Relaxed structures: amorphous Fe57Co30B13

A learned potential made each cell by melting and quenching, and DFT then relaxed it at 0 K.

A cell of the glass, with its volume free (B13Co29Fe56), relaxed in r2SCAN:
98
Lattice="10.2177 0 0 0 10.2177 0 0 0 10.2177" pbc="T T T"
B 4.82 7.428 0.056
Co 10.074 1.048 0.337
Fe 7.749 4.66 0.259
Co 9.548 6.287 0.264
Fe 0.507 8.551 0.471
Co 8.061 2.309 0.618
Fe 5.506 3.151 0.643
Fe 10.17 3.713 0.554
Fe 2.836 8.246 0.913
Fe 5.863 0.651 1.224
Fe 6.828 6.959 1.16
B 7.006 9.088 1.222
Fe 1.692 2.148 1.257
Fe 1.477 6.036 1.341
B 3.648 2.65 1.384
Fe 4.309 5.977 1.473
Co 3.483 0.505 1.708
Co 8.447 0.048 1.883
B 8.526 3.643 2.037
Fe 4.97 8.61 1.958
Fe 0.947 10.08 2.206
Fe 2.711 4.204 2.342
B 1.424 7.948 2.424
Co 9.495 7.881 2.408
Fe 9.084 5.53 2.5
Co 6.867 2.304 2.571
Fe 6.571 4.706 2.552
Fe 9.595 1.874 2.684
Co 0.495 3.93 2.906
B 7.625 6.741 3.114
Fe 4.48 2.542 3.217
Fe 7.047 8.784 3.294
Fe 3.186 7.05 3.457
Fe 2.891 9.478 3.535
Fe 5.649 6.747 3.595
Co 1.015 6.167 3.738
Co 5.4 0.403 3.834
Fe 1.552 1.673 3.789
Co 4.246 4.886 3.831
Co 8.507 3.502 4.037
Fe 9.376 9.848 4.045
Co 0.962 8.389 4.31
Fe 7.563 1.317 4.517
B 0.181 3.053 4.717
Fe 8.947 7.363 4.674
Co 6.172 3.418 4.75
Fe 2.175 3.879 4.828
Fe 7.398 5.413 4.848
Fe 4.691 8.578 4.814
B 1.178 0.054 5.044
Fe 3.43 0.976 5.236
Fe 9.943 5.021 5.229
B 2.759 5.856 5.217
Co 7.395 9.515 5.545
Fe 9.764 1.382 5.586
Co 4.156 3.136 5.807
Fe 4.862 5.528 5.89
Fe 6.479 7.383 5.963
Co 2.57 9.164 6.123
Co 1.154 6.906 6.19
Fe 8.185 3.256 6.409
Fe 10.012 8.982 6.386
Fe 5.955 1.788 6.472
Co 0.537 3.368 6.83
Fe 8.625 6.303 6.799
B 2.49 2.719 6.863
Fe 3.502 7.215 6.868
Fe 5.334 9.495 6.978
Fe 1.308 0.821 7.098
Fe 8.027 0.817 7.242
Fe 2.552 4.85 7.165
B 0.319 5.384 7.218
Fe 6.576 4.864 7.401
Co 3.58 1.063 7.617
Fe 7.82 8.646 7.842
B 4.399 5.436 7.918
Fe 4.437 3.342 8.164
Fe 5.509 7.158 8.187
Co 1.822 8.517 8.324
Co 9.989 7.29 8.381
Co 9.059 4.579 8.476
Co 9.436 2.214 8.565
Fe 9.939 9.931 8.613
Co 5.758 0.901 8.745
Fe 7.046 2.837 8.717
Fe 1.703 2.586 8.896
Co 7.623 6.587 9.017
Fe 1.142 5.147 9.075
Fe 3.996 9.153 9.1
Fe 3.244 6.504 9.28
Fe 7.792 0.381 9.696
Co 5.498 5.268 9.731
B 1.354 7.071 9.711
Co 6.209 8.799 9.667
Fe 1.931 0.176 9.827
Fe 3.865 1.598 9.904
Fe 3.083 4.138 10.186
Co 8.534 8.448 10.211

A cell of the glass, with its volume free (B13Co31Fe58), relaxed in r2SCAN:
102
Lattice="10.3467 0 0 0 10.3467 0 0 0 10.3467" pbc="T T T"
B 5.643 7.423 0.007
Fe 1.734 3.062 0.223
Fe 8.031 3.711 0.157
B 2.149 0.972 0.325
B 9.93 2.882 0.301
Fe 4.168 1.981 0.418
Co 4.161 6.007 0.576
Fe 7.667 7.668 0.703
Co 0.23 4.952 0.826
Co 5.62 3.82 0.933
Co 0.275 1.136 1.203
Co 10.247 7.462 1.155
Co 4.133 8.251 1.218
Fe 6.162 9.709 1.216
Fe 8.094 1.199 1.308
Co 3.271 4.124 1.496
B 5.906 1.508 1.652
Fe 1.908 9.48 1.691
Fe 8.068 5.405 1.796
Co 2.126 6.626 1.854
Fe 5.923 6.748 2.044
Co 8.766 9.387 1.995
Fe 2.585 1.733 2.19
Fe 9.625 3.296 2.347
Fe 7.223 3.087 2.461
Fe 4.347 0.1 2.657
Fe 10.341 6.011 2.928
Co 4.783 2.684 2.963
Co 1.473 4.075 3.024
B 0.905 2.087 3.134
Fe 4.146 5.61 3.099
Fe 8.148 7.195 3.38
Fe 0.522 8.43 3.441
Fe 6.155 8.765 3.413
Fe 9.785 0.664 3.509
Fe 6.871 0.823 3.531
Fe 3.43 8.119 3.466
B 3.289 3.871 3.69
Fe 6.453 4.919 3.674
Fe 2.161 10.33 4.044
Fe 8.777 4.926 4.292
Fe 2.04 6.271 4.292
B 6.158 2.901 4.383
Co 8.602 9.175 4.431
Fe 8.225 2.629 4.538
Co 2.553 2.31 4.623
B 0.472 4.929 4.62
Co 0.115 2.902 4.761
Fe 5.537 6.802 4.775
Fe 4.602 1.164 4.903
Co 4.628 4.123 5.161
B 7.099 8.074 5.223
Fe 10.203 7.022 5.404
Co 4.27 9.174 5.389
Co 2.136 4.372 5.723
Fe 2.067 8.272 5.656
Fe 0.302 9.84 5.728
Fe 6.486 9.943 5.7
Co 8.68 0.744 5.766
Co 7.049 4.153 6.001
Fe 7.741 6.355 6.072
Co 3.654 6.6 6.13
Fe 6.416 1.975 6.196
Co 2.794 0.446 6.318
Fe 10.011 4.578 6.515
Fe 0.887 1.826 6.645
Co 5.673 8.044 6.937
Fe 8.444 8.629 6.878
Fe 3.976 2.788 6.959
Fe 8.778 2.575 7.196
B 3.426 4.94 7.33
Fe 5.559 5.364 7.294
Co 1.712 6.24 7.574
B 1.38 0.013 7.697
Co 9.494 6.502 7.742
Fe 0.664 8.308 7.686
Co 7.241 0.467 7.779
Fe 4.858 0.625 7.76
Fe 3.157 8.916 7.862
Fe 9.617 0.039 7.998
Fe 1.912 3.579 7.954
Fe 7.906 4.766 8.096
Fe 6.284 2.991 8.528
Fe 7.175 7.222 8.55
Co 2.769 1.363 8.677
Fe 4.177 6.761 8.67
Fe 10.217 4.189 8.926
Fe 0.492 1.707 9.092
Fe 5.599 9.037 9.094
Fe 4.141 4.007 9.195
Fe 8.528 1.756 9.414
B 0.438 6.482 9.396
Co 9.551 8.276 9.47
Fe 2.194 5.311 9.731
Co 7.799 9.706 9.749
Co 1.191 9.865 9.661
Fe 6.284 5.461 9.873
Co 6.181 1.169 9.956
Co 8.828 5.999 9.966
Fe 2.099 7.728 9.968
Fe 3.707 9.997 10.152
B 9.628 10.285 10.297

A cell of the glass, with its volume free (B13Co29Fe56), relaxed in r2SCAN:
98
Lattice="10.2009 0 0 0 10.2009 0 0 0 10.2009" pbc="T T T"
Co 8.529 4.193 0.06
Fe 9.17 1.386 0.307
Fe 4.854 9.266 0.252
B 3.374 2.241 0.442
Co 7.02 2.424 0.444
Co 1.516 1.391 0.464
Co 2.179 4.01 0.517
B 7.913 6.157 0.527
Fe 0.202 5.653 1.007
Fe 6.013 7.215 1.039
Fe 7.237 9.858 1.014
Co 8.785 7.791 1.074
Fe 5.043 1.153 1.296
Co 3.63 7.559 1.266
Fe 0.031 9.746 1.354
Fe 6.504 4.899 1.459
B 4.58 5.744 1.505
Fe 10.162 3.17 1.665
Fe 4.439 3.669 1.663
Co 1.172 7.726 1.834
B 7.999 3.441 1.95
Fe 2.758 9.937 2.043
Fe 2.603 5.627 2.198
Co 8.301 1.43 2.447
Fe 2.594 2.235 2.404
Fe 8.737 5.393 2.599
Co 6.282 2.688 2.824
Fe 5.171 8.979 2.84
B 6.508 0.547 2.938
B 9.512 7.586 2.89
Co 7.275 7.211 3.032
Fe 8.341 9.376 3.049
Co 0.541 1.217 3.17
Co 1.224 4.078 3.294
Co 4.905 6.362 3.343
Fe 2.878 7.855 3.492
Fe 4.6 1.279 3.727
Fe 0.665 9.098 3.815
Fe 8.942 3.202 3.851
Co 3.848 3.86 3.874
Fe 6.597 4.621 4.005
Fe 0.571 6.373 3.999
Co 6.593 9.472 4.645
Fe 2.978 10.023 4.604
Fe 2.809 5.811 4.677
Co 2.28 2.321 4.798
Fe 9.003 0.592 4.91
Co 6.876 1.643 4.857
Fe 8.873 7.962 4.918
B 0.228 2.272 4.966
Fe 8.536 5.447 5.227
Fe 6.539 6.911 5.185
Fe 0.448 4.301 5.537
Fe 4.975 2.864 5.627
Co 4.828 5.371 5.605
Fe 4.32 7.981 5.551
Fe 1.721 7.966 5.71
Fe 1.027 0.437 5.821
Fe 8.519 2.744 6.134
Fe 5.002 0.361 6.231
B 1.579 5.849 6.218
Fe 2.788 4.03 6.381
B 6.263 8.575 6.39
Co 6.862 4.74 6.679
Fe 10.034 6.533 6.666
Co 9.801 9.04 6.715
Co 2.946 1.415 6.811
Fe 7.598 0.012 6.949
B 9.551 0.827 7.093
Fe 0.681 2.588 7.115
Co 6.435 2.246 7.346
Co 3.177 6.412 7.255
Fe 7.912 7.282 7.255
Co 2.839 9.298 7.318
Fe 5.489 6.806 7.529
Fe 4.797 4.274 7.716
B 4.548 2.04 7.775
Fe 8.997 4.545 7.764
Co 5.386 9.127 8.033
Fe 1.331 5.011 8.175
Fe 1.039 7.897 8.213
Co 1.015 0.636 8.45
Co 8.647 2.002 8.42
Fe 2.722 2.898 8.675
B 7.199 3.497 8.691
Co 3.738 7.839 8.971
Fe 6.775 5.499 9.101
Fe 9.307 6.531 9.14
Fe 9.198 9.46 9.133
Co 3.649 0.686 9.212
Fe 6.449 0.673 9.166
Fe 0.328 3.202 9.445
Fe 7.072 8.143 9.376
Fe 5.043 2.954 9.605
Fe 4.274 5.511 9.72
Fe 1.988 6.528 9.966
Fe 2.03 9.164 10.045
B 0.28 7.925 10.194

A cell of the glass, with its volume free (B13Co31Fe58), relaxed in r2SCAN:
102
Lattice="10.3323 0 0 0 10.3323 0 0 0 10.3323" pbc="T T T"
Fe 5.217 8.819 0.105
Fe 4.729 1.456 0.401
Co 7.292 6.472 0.362
Fe 0.228 4.298 0.493
Fe 2.916 4.787 0.623
Fe 1.119 7.086 0.575
Co 8.298 0.062 0.711
Co 6.825 2.418 0.808
Fe 0.287 1.37 1.144
Fe 9.098 7.955 1.083
B 7.051 8.493 1.242
Co 5.103 6.308 1.315
Fe 2.572 2.516 1.537
Co 8.818 3.118 1.604
Fe 1.468 9.544 1.714
Co 3.691 10.103 1.788
Fe 6.25 0.217 1.911
Fe 9.255 5.61 1.927
B 9.766 9.796 1.89
Fe 4.695 3.631 2.008
Fe 3.082 7.681 2.04
Fe 6.899 4.648 2.246
Co 1.342 5.503 2.277
B 3.452 5.632 2.389
B 4.367 1.537 2.54
Co 5.401 8.416 2.581
Co 7.363 6.931 2.796
Fe 8.61 1.201 2.904
Fe 0.489 3.252 2.92
Fe 8.07 9.157 3.034
Co 6.456 2.248 3.174
Fe 0.001 7.8 3.164
Co 2.262 1.178 3.454
Fe 2.848 4.103 3.604
Co 4.844 6.156 3.675
Fe 0.126 10.258 3.72
B 8.41 5.596 3.892
Co 8.54 3.574 3.958
B 5.414 4.021 3.977
Fe 4.676 10.233 3.972
Fe 2.24 9.145 4.086
Co 2.388 6.478 4.155
Fe 0.106 5.521 4.301
B 0.406 1.852 4.391
Co 4.368 2.329 4.38
Co 7.033 0.279 4.695
Fe 6.473 8.135 4.668
Co 6.656 5.328 4.815
Fe 3.94 7.986 5.158
Fe 2.263 2.604 5.367
B 1.865 4.885 5.43
Co 8.542 6.999 5.405
Fe 8.854 1.597 5.462
Fe 6.585 2.928 5.544
Co 0.728 7.778 5.475
Fe 8.979 9.363 5.483
Fe 4.158 4.7 5.626
B 5.368 1.098 5.65
Fe 0.142 3.544 5.697
Fe 0.955 0.463 5.846
Co 3.343 0.3 5.991
Co 8.484 4.626 6.086
Fe 5.542 6.679 6.436
B 2.23 8.825 6.425
Co 5.406 9.496 6.357
Fe 2.612 6.521 6.699
Fe 0.13 5.898 6.836
Fe 4.54 2.615 6.908
B 0.419 9.142 6.883
Fe 7.296 8.409 7.023
Fe 6.887 0.8 7.193
Co 2.115 4.057 7.273
Co 0.197 2.069 7.476
Co 8.2 2.778 7.548
Fe 6.31 4.549 7.462
Fe 2.45 1.787 7.712
Co 9.452 7.949 7.682
Fe 3.918 8.343 7.842
Fe 9.293 0.093 7.919
Co 7.963 6.152 7.911
Fe 4.103 5.257 8.145
Fe 1.774 10.018 8.108
Fe 9.895 4.199 8.351
Fe 1.374 7.729 8.38
B 5.898 9.187 8.406
Fe 4.424 0.479 8.451
Co 6.131 2.617 8.796
Fe 5.88 6.902 8.868
Fe 1.611 5.429 9.009
B 0.541 1.057 9.225
Fe 3.706 3.095 9.328
Fe 7.779 8.573 9.41
Co 1.354 2.935 9.492
Co 6.618 0.417 9.58
Co 9.618 6.42 9.567
Fe 8.996 2.011 9.654
Fe 7.958 4.38 9.907
Fe 3.53 6.81 9.868
Fe 0.098 9.494 10.01
Fe 2.416 0.896 10.124
Fe 5.533 4.563 10.129
Fe 2.79 8.969 10.068
